Relaxed point defects in Ti2V4C5 (C2/m)

Each is one defect in a periodic cell, named by the atoms that it adds and removes. Nearby atoms may have rearranged, and its site needn't be the most stable one. Unless it was free, the lattice is the bulk crystal's, which may come from another functional.

One interstitial H atom (C45HTi18V36), relaxed in r2SCAN with the lattice free:
100
Lattice="0 8.895 0 7.7457 -13.3424 -0.0052 5.175 0 -14.5744" pbc="T T T"
Ti 11.244 -10.442 -13.312
Ti 11.244 -7.345 -13.312
Ti 8.666 -6 -13.305
Ti 8.666 -2.893 -13.305
Ti 6.079 -1.545 -13.307
Ti 6.079 1.547 -13.307
Ti 11.13 -4.446 -13.23
Ti 8.546 0.001 -13.23
Ti 5.957 4.449 -13.225
C 9.477 -7.424 -12.031
C 9.493 -4.446 -12.033
C 6.895 -2.974 -12.035
C 9.477 -1.469 -12.031
C 6.912 0.001 -12.029
C 4.313 1.474 -12.032
C 6.895 2.976 -12.035
C 4.328 4.449 -12.026
C 4.313 7.423 -12.032
V 10.488 -8.894 -10.927
V 10.258 -6.059 -10.892
V 7.905 -4.446 -10.92
V 10.258 -2.833 -10.892
V 7.677 -1.614 -10.892
V 5.323 0.001 -10.918
V 7.677 1.617 -10.892
V 5.095 2.834 -10.89
V 5.095 6.064 -10.89
C 8.622 -5.928 -9.666
C 8.622 -2.964 -9.666
C 6.04 -1.481 -9.664
C 6.04 1.484 -9.664
C 3.459 2.966 -9.662
C 3.459 5.932 -9.662
V 9.56 -10.519 -8.468
V 9.56 -7.269 -8.468
V 6.978 -6.07 -8.466
V 6.978 -2.823 -8.466
V 4.396 -1.623 -8.464
V 4.396 1.625 -8.464
V 9.33 -4.446 -8.384
V 6.748 0.001 -8.383
V 4.166 4.449 -8.381
C 7.757 -7.44 -7.299
C 7.757 -4.446 -7.298
C 5.175 -2.993 -7.297
C 7.757 -1.453 -7.299
C 5.175 0.001 -7.297
C 2.593 1.455 -7.295
C 5.175 2.995 -7.297
C 2.593 4.449 -7.296
C 2.593 7.442 -7.295
V 8.766 -8.894 -6.215
V 6.183 -4.446 -6.212
V 3.602 0.001 -6.211
V 8.535 -6.071 -6.131
V 8.535 -2.821 -6.131
V 5.954 -1.623 -6.13
V 5.954 1.625 -6.13
V 3.372 2.825 -6.128
V 3.372 6.072 -6.128
C 9.473 -10.376 -4.933
C 9.473 -7.412 -4.933
C 6.891 -5.929 -4.931
C 6.891 -2.963 -4.931
C 4.309 -1.481 -4.929
C 4.309 1.484 -4.929
V 7.837 -10.507 -3.707
V 7.837 -7.281 -3.707
V 5.255 -6.061 -3.704
V 7.608 -4.446 -3.672
V 5.255 -2.831 -3.704
V 2.673 -1.614 -3.702
V 5.027 0.001 -3.676
V 2.673 1.617 -3.702
V 2.445 4.449 -3.674
C 8.618 -11.871 -2.568
C 8.603 -8.894 -2.566
C 6.037 -7.421 -2.562
C 8.618 -5.916 -2.568
C 6.022 -4.446 -2.568
C 3.455 -2.974 -2.559
C 6.037 -1.472 -2.562
C 3.438 0.001 -2.565
C 3.455 2.976 -2.559
Ti 6.966 -8.894 -1.369
Ti 4.393 -4.446 -1.369
Ti 1.804 0.001 -1.363
Ti 6.852 -5.995 -1.286
Ti 6.852 -2.898 -1.286
Ti 4.27 -1.545 -1.287
Ti 4.27 1.547 -1.287
Ti 1.683 2.895 -1.288
Ti 1.683 6.002 -1.288
C 5.17 -5.929 -0.012
H 2.587 -4.446 -0.01
C 5.17 -2.964 -0.012
C 2.587 -1.48 -0.01
C 2.587 1.483 -0.01
C 0.005 2.966 -0.007
C 0.005 5.931 -0.007
